Relaxed structures: Cmc21 Mg2PN3(100) on Pm-3m SrMnO3(111)

2 cells of Mg2PN3(100) on 2 of SrMnO3(111), with [010] along [01-1]; the film is strained by −1.0% and −5.0% in the plane and +2.6% along its normal. The learned potential PET-MAD placed the film on the substrate, for up to three pairs of terminations. DFT then relaxed up to 6 Å on each side of the interface, with the rest of the substrate held and the rest of the film rigid, and the same atoms of each slab alone.

The interface (32 Mg, 22 Mn, 48 N, 66 O, 16 P and 22 Sr atoms), relaxed in r2SCAN+rVV10:
206
Lattice="2.679 4.6402 0 -8.037 4.6402 0 0 0 57.6" pbc="T T F"
O -4.795 2.974 6.564
O -0.761 3.706 6.554
Sr -2.876 4.591 7.01
Mn -0.268 3.197 8.091
Mn -2.671 7.626 8.165
O 1.079 2.185 8.641
O -4.299 7.037 8.579
O -1.711 2.415 8.786
O -5.278 4.613 8.863
Sr 2.6 4.654 8.938
O 0.144 4.59 9.108
O -1.716 6.531 9.123
Mn -5.281 6.135 9.953
Mn -0.133 6.193 10.007
O -6.649 5.388 11.031
O -5.404 7.749 10.958
O -1.237 0.868 11.084
O -2.763 3.064 11.135
O -3.993 5.517 11.111
Sr -5.33 3.093 11.242
Sr -0.021 3.103 11.182
O -1.204 5.351 11.281
Mn -2.662 4.634 12.139
Mn -0.012 0.024 12.185
Sr -2.679 1.547 13.301
O 0 1.547 13.301
O -6.698 3.867 13.301
O -4.019 3.867 13.301
O -1.339 3.867 13.301
O 1.34 3.867 13.301
Sr -5.358 6.187 13.301
O -2.679 6.187 13.301
Mn -5.358 3.094 14.395
Mn 0 3.094 14.395
Sr 0 0 15.489
O -4.019 2.32 15.489
O -1.34 2.32 15.489
O 1.339 2.32 15.489
O -5.358 4.64 15.489
Sr -2.679 4.64 15.489
O 0 4.64 15.489
O -4.019 6.96 15.489
Mn -2.679 1.547 16.582
Mn -5.358 6.187 16.582
O -1.34 0.773 17.676
Sr -5.358 3.094 17.676
O -2.679 3.094 17.676
Sr 0 3.094 17.676
O -6.697 5.413 17.676
O -4.018 5.413 17.676
O -1.339 5.413 17.676
O -5.358 7.734 17.676
Mn 0 0 18.77
Mn -2.679 4.64 18.77
Sr -2.679 1.547 19.863
O 0 1.547 19.863
O -6.698 3.867 19.863
O -4.019 3.867 19.863
O -1.339 3.867 19.863
O 1.34 3.867 19.863
Sr -5.358 6.187 19.863
O -2.679 6.187 19.863
Mn -5.358 3.094 20.957
Mn 0 3.094 20.957
Sr 0 0 22.051
O -4.019 2.32 22.051
O -1.34 2.32 22.051
O 1.339 2.32 22.051
O -5.358 4.64 22.051
Sr -2.679 4.64 22.051
O 0 4.64 22.051
O -4.019 6.96 22.051
Mn -2.679 1.547 23.144
Mn -5.358 6.187 23.144
O -1.339 0.773 24.238
Sr -5.358 3.094 24.238
O -2.679 3.094 24.238
Sr 0 3.094 24.238
O -6.697 5.413 24.238
O -4.018 5.413 24.238
O -1.339 5.413 24.238
O -5.358 7.734 24.238
Mn 0 0 25.332
Mn -2.679 4.64 25.332
Sr -2.678 1.546 26.34
O 1.329 3.843 26.393
O -4.016 3.891 26.395
Sr -5.359 6.19 26.432
O -2.66 6.187 26.399
O -4.034 8.511 26.406
O -0.064 1.534 26.5
O -1.354 3.887 26.507
Mn -5.381 3.11 27.489
Mn 0.072 3.093 27.572
Sr -2.76 4.702 28.514
O -4.012 2.398 28.561
Sr -7.917 4.585 28.593
O -5.379 4.61 28.574
O -3.992 6.921 28.563
O -6.656 6.963 28.606
O 0.235 4.614 28.695
O -1.209 2.505 28.876
Mn -2.645 1.599 29.507
Mn -5.424 6.113 29.87
Sr -2.735 7.519 30.582
O -4.086 5.247 30.805
O -6.793 5.393 30.794
Sr 0.234 3.392 30.91
O -5.329 7.635 30.893
O -0.84 5.792 30.988
Mg -4.778 8.888 32.404
Mg -4.433 4.975 32.723
Mg -3.116 1.89 32.782
N 1.431 5.002 32.976
N -4.934 3.021 33.067
N -1.738 3.359 33.219
N -6.282 5.775 33.44
Mg -0.29 1.991 33.612
N -3.188 5.454 34.288
N -4.597 7.708 34.297
P -1.904 4.372 34.437
P -3 7.128 34.364
P 0.939 4.739 34.481
N -0.588 5.376 34.575
P -5.881 6.771 34.666
N 0.852 3.138 34.819
N -0.9 0.75 35.729
N -2.114 3.723 35.948
N -2.48 7.577 35.852
Mg -7.057 4.337 36.035
N -5.771 5.933 36.001
Mg -3.268 2.049 36.114
Mg -4.088 4.759 36.088
Mg -0.399 2.591 36.294
Mg 1.185 4.844 37.782
Mg -2.912 7.178 37.835
Mg -1.844 4.439 37.877
Mg -5.802 6.705 37.865
N 0.333 3.004 38.092
N -3.685 5.324 38.092
N -0.608 6.029 38.09
N -4.627 8.348 38.09
N -0.53 0.907 39.484
P -3.23 2.192 39.484
P -0.34 2.553 39.484
N -4.548 3.227 39.484
N -1.895 3.174 39.484
P -7.249 4.512 39.484
P -4.359 4.873 39.484
N -5.913 5.494 39.484
N 0.336 3.004 40.876
N -3.683 5.324 40.876
N -0.61 6.029 40.878
N -4.629 8.349 40.878
Mg -1.805 4.409 41.126
Mg 1.132 4.854 41.129
Mg -5.824 6.729 41.126
Mg -2.887 7.174 41.129
Mg -3.145 2.089 42.819
Mg -0.205 2.533 42.816
Mg -7.163 4.409 42.819
Mg -4.224 4.853 42.816
N -1.006 0.684 43.068
N -5.025 3.004 43.068
N -1.948 3.708 43.067
N -5.966 6.029 43.067
N 0.81 3.227 44.46
P -1.891 4.512 44.461
P 0.999 4.873 44.461
N -3.209 5.547 44.46
N -0.555 5.494 44.46
P -5.909 6.832 44.461
P -3.019 7.193 44.461
N -4.574 7.814 44.46
N -1.004 0.684 45.852
N -5.022 3.004 45.852
N -1.95 3.709 45.854
N -5.968 6.029 45.854
Mg -3.145 2.089 46.102
Mg -0.208 2.534 46.105
Mg -7.163 4.409 46.102
Mg -4.226 4.854 46.105
Mg -1.806 4.402 47.788
Mg 1.14 4.862 47.788
Mg -5.824 6.722 47.788
Mg -2.878 7.182 47.788
N 0.332 3.019 48.04
N -3.687 5.339 48.04
N -0.613 6.023 48.04
N -4.631 8.343 48.04
N -0.516 0.918 49.426
P -3.233 2.177 49.45
N -4.535 3.238 49.426
N -1.896 3.167 49.427
P -7.251 4.497 49.45
N -5.915 5.487 49.427
P -0.326 2.571 49.452
P -4.345 4.891 49.452
N 0.312 3.031 50.862
N -3.706 5.351 50.862
N -0.634 6.036 50.861
N -4.652 8.356 50.861
Mg -1.835 4.434 50.997
Mg 1.099 4.876 50.998
Mg -5.854 6.754 50.997
Mg -2.919 7.196 50.998

The strained slab of Cmc21 Mg2PN3(100) alone (32 Mg, 48 N and 16 P atoms), relaxed in r2SCAN+rVV10:
96
Lattice="2.679 4.6402 0 -8.037 4.6402 0 0 0 32" pbc="T T F"
Mg -3.12 2.176 6.97
Mg -0.185 2.619 6.971
Mg -7.138 4.496 6.97
Mg -4.204 4.94 6.971
N -0.978 0.772 7.098
N -4.997 3.092 7.098
N -1.917 3.787 7.098
N -5.935 6.107 7.098
N 0.875 3.301 8.543
P -1.836 4.569 8.514
P 1.064 4.952 8.514
N -3.144 5.621 8.543
N -0.501 5.558 8.542
P -5.855 6.889 8.514
P -2.955 7.272 8.514
N -4.52 7.878 8.543
N -0.955 0.762 9.923
N -4.974 3.082 9.923
N -1.896 3.771 9.923
N -5.914 6.091 9.923
Mg -3.09 2.149 10.183
Mg -0.146 2.606 10.184
Mg -7.108 4.469 10.183
Mg -4.164 4.926 10.184
Mg -1.748 4.47 11.868
Mg 1.19 4.923 11.867
Mg -5.767 6.79 11.868
Mg -2.828 7.243 11.867
N 0.388 3.072 12.121
N -3.63 5.392 12.121
N -0.554 6.096 12.119
N -4.572 8.416 12.119
N -0.475 0.974 13.513
P -3.175 2.26 13.513
P -0.285 2.621 13.513
N -1.84 3.242 13.513
N -4.494 3.294 13.513
P -7.194 4.58 13.513
P -4.304 4.941 13.513
N -5.858 5.562 13.513
N 0.391 3.072 14.905
N -3.628 5.392 14.905
N -0.555 6.097 14.907
N -4.574 8.417 14.907
Mg -1.75 4.476 15.155
Mg 1.187 4.922 15.158
Mg -5.769 6.797 15.155
Mg -2.832 7.242 15.158
Mg -3.09 2.156 16.848
Mg -0.15 2.601 16.845
Mg -7.109 4.476 16.848
Mg -4.169 4.921 16.845
N -0.951 0.752 17.097
N -4.97 3.072 17.097
N -1.893 3.776 17.096
N -5.912 6.096 17.096
N 0.864 3.294 18.489
P -1.836 4.58 18.49
P 1.054 4.941 18.49
N -3.154 5.614 18.489
N -0.5 5.562 18.489
P -5.854 6.9 18.49
P -2.964 7.261 18.49
N -4.519 7.882 18.489
N -0.949 0.751 19.881
N -4.967 3.071 19.881
N -1.895 3.777 19.884
N -5.913 6.097 19.884
Mg -3.09 2.156 20.131
Mg -0.153 2.602 20.134
Mg -7.109 4.476 20.131
Mg -4.171 4.922 20.134
Mg -1.751 4.47 21.817
Mg 1.195 4.93 21.817
Mg -5.769 6.79 21.817
Mg -2.824 7.25 21.817
N 0.386 3.086 22.069
N -3.632 5.406 22.069
N -0.558 6.09 22.069
N -4.577 8.411 22.069
N -0.461 0.986 23.455
P -3.178 2.245 23.479
P -0.271 2.638 23.481
N -1.841 3.235 23.456
N -4.48 3.306 23.455
P -7.196 4.565 23.479
P -4.29 4.958 23.481
N -5.86 5.555 23.456
N 0.367 3.099 24.891
N -3.652 5.419 24.891
N -0.579 6.103 24.89
N -4.597 8.424 24.89
Mg -1.78 4.501 25.026
Mg 1.154 4.944 25.027
Mg -5.799 6.822 25.026
Mg -2.864 7.264 25.027

The interface (32 Mg, 22 Mn, 48 N, 66 O, 16 P and 22 Sr atoms), relaxed in r2SCAN+rVV10:
206
Lattice="2.679 4.6402 0 -8.037 4.6402 0 0 0 57.6" pbc="T T F"
O -5.833 6.071 6.527
Sr -0.197 0.283 6.814
Sr -2.436 4.54 6.767
O -4.184 2.434 6.962
O -1.338 2.375 6.96
O 0.031 4.677 6.958
Mn -2.774 1.639 7.71
Mn -5.383 6.209 8.154
O -3.941 5.403 8.769
O -5.221 7.86 8.764
Sr -0.079 3.198 8.978
Sr -5.247 3.052 9.085
O -2.676 3.119 9.146
O -1.236 0.774 9.157
O -1.337 5.428 9.151
O -6.654 5.49 9.154
Mn -0.015 0.052 10.217
Mn -2.62 4.624 10.175
Sr -2.651 1.544 11.21
O 1.353 3.787 11.246
O -4.067 3.919 11.243
O -2.74 6.198 11.25
O -4.053 8.475 11.236
O -1.339 3.869 11.328
O 0.011 1.519 11.376
Sr -5.375 6.191 11.37
Mn -5.358 3.094 12.383
Mn 0 3.094 12.383
Sr 0 0 13.477
O -4.019 2.32 13.477
O -1.34 2.32 13.477
O 1.339 2.32 13.477
O -5.358 4.64 13.477
Sr -2.679 4.64 13.477
O 0 4.64 13.477
O -4.019 6.96 13.477
Mn -2.679 1.547 14.57
Mn -5.358 6.187 14.57
O -1.34 0.773 15.664
Sr -5.358 3.094 15.664
O -2.679 3.094 15.664
Sr 0 3.094 15.664
O -6.697 5.413 15.664
O -4.018 5.413 15.664
O -1.339 5.413 15.664
O -5.358 7.734 15.664
Mn 0 0 16.758
Mn -2.679 4.64 16.758
Sr -2.679 1.547 17.852
O 0 1.547 17.852
O -6.698 3.867 17.852
O -4.019 3.867 17.852
O -1.339 3.867 17.852
O 1.34 3.867 17.852
Sr -5.358 6.187 17.852
O -2.679 6.187 17.852
Mn -5.358 3.094 18.945
Mn 0 3.094 18.945
Sr 0 0 20.039
O -4.019 2.32 20.039
O -1.34 2.32 20.039
O 1.339 2.32 20.039
O -5.358 4.64 20.039
Sr -2.679 4.64 20.039
O 0 4.64 20.039
O -4.019 6.96 20.039
Mn -2.679 1.547 21.133
Mn -5.358 6.187 21.133
O -1.339 0.773 22.226
Sr -5.358 3.094 22.226
O -2.679 3.094 22.226
Sr 0 3.094 22.226
O -6.697 5.413 22.226
O -4.018 5.413 22.226
O -1.339 5.413 22.226
O -5.358 7.734 22.226
Mn 0 0 23.32
Mn -2.679 4.64 23.32
Sr -2.679 1.547 24.414
O 0 1.547 24.414
O -6.698 3.867 24.414
O -4.019 3.867 24.414
O -1.339 3.867 24.414
O 1.34 3.867 24.414
Sr -5.358 6.187 24.414
O -2.679 6.187 24.414
Mn -0.008 3.073 25.501
Mn -2.684 7.72 25.545
Sr 0.001 0.004 26.506
Sr -2.688 4.642 26.512
O -4.077 6.942 26.51
O -1.35 2.289 26.597
O -6.737 6.88 26.569
O -5.357 4.578 26.714
O -0.006 4.614 26.716
O -1.377 6.907 26.693
Mn -5.345 6.221 27.682
Mn 0.02 6.173 27.798
O -5.459 7.833 28.566
Sr 0.015 3.094 28.664
O -2.563 3.177 28.739
O -3.871 5.63 28.703
O -1.292 0.868 28.935
O -6.61 5.568 28.889
Sr -5.291 3.188 28.964
O -1.209 5.487 29.069
Mn -7.881 4.571 29.679
Mn -2.755 4.662 29.661
O -4.251 8.352 30.852
O -3.711 4.235 31.007
Mg -3.795 5.203 32.687
Mg -4.701 8.114 32.698
Mg -0.452 5.526 32.895
Mg 0.62 2.784 33.032
N -1.226 3.681 33.146
N 1.604 4.578 33.064
N -5.523 6.278 33.154
N -2.283 6.553 33.196
N -3.616 3.918 34.347
N -6.237 3.965 34.365
P -0.955 0.615 34.524
P -4.937 2.928 34.468
P -2.039 3.312 34.458
P -6.067 5.64 34.52
N 0.396 1.558 34.649
N -2.247 1.674 34.592
N -1.517 3.827 35.923
N 1.657 4.379 35.888
N -5.356 5.979 35.923
N -2.349 6.835 35.9
Mg -3.481 5.09 36.108
Mg -4.597 7.875 36.089
Mg 0.382 2.864 36.193
Mg -0.623 5.632 36.17
Mg 1.824 5.115 37.831
Mg -5.955 5.584 37.835
Mg -4.906 2.833 37.867
Mg -1.98 3.273 37.866
N 0.32 2.12 38.095
N -3.699 4.44 38.095
N -0.078 6.056 38.097
N -4.096 8.376 38.097
P 0.377 2.924 39.489
N 1.713 3.906 39.489
N -0.941 3.958 39.489
P -3.641 5.244 39.489
P -0.751 5.605 39.489
N -2.306 6.226 39.489
N -4.96 6.278 39.489
P -4.77 7.925 39.489
N 0.318 2.12 40.883
N -3.7 4.44 40.883
N -0.075 6.055 40.88
N -4.094 8.375 40.88
Mg -1.958 3.266 41.133
Mg 1.802 5.14 41.131
Mg -5.977 5.586 41.133
Mg -2.216 7.46 41.131
Mg 0.463 2.82 42.824
Mg -3.556 5.14 42.824
Mg -0.616 5.585 42.82
Mg -4.635 7.905 42.82
N -1.417 3.735 43.073
N 1.659 4.44 43.071
N -5.436 6.056 43.073
N -2.359 6.76 43.071
P -0.962 0.604 44.465
N -2.28 1.638 44.465
N 0.373 1.586 44.465
P -4.981 2.924 44.465
P -2.091 3.284 44.465
N -3.645 3.906 44.465
N -6.299 3.958 44.465
P -6.109 5.604 44.465
N -1.415 3.735 45.857
N 1.658 4.44 45.859
N -5.433 6.055 45.857
N -2.361 6.761 45.859
Mg 0.463 2.82 46.107
Mg -3.556 5.14 46.107
Mg -0.619 5.586 46.11
Mg -4.637 7.906 46.11
Mg -1.95 3.274 47.793
Mg 1.802 5.133 47.793
Mg -5.968 5.594 47.793
Mg -2.216 7.453 47.793
N 0.316 2.114 48.044
N -3.703 4.434 48.044
N -0.079 6.07 48.045
N -4.098 8.39 48.045
N 1.711 3.899 49.431
N -0.927 3.969 49.43
N -2.307 6.219 49.431
N -4.946 6.289 49.43
P 0.375 2.909 49.455
P -3.644 5.229 49.455
P -0.737 5.622 49.456
P -4.756 7.942 49.456
N 0.295 2.127 50.865
N -3.724 4.447 50.865
N -0.099 6.083 50.866
N -4.117 8.403 50.866
Mg -0.907 0.525 51.001
Mg -4.925 2.845 51.001
Mg -1.991 3.288 51.003
Mg -6.009 5.608 51.003
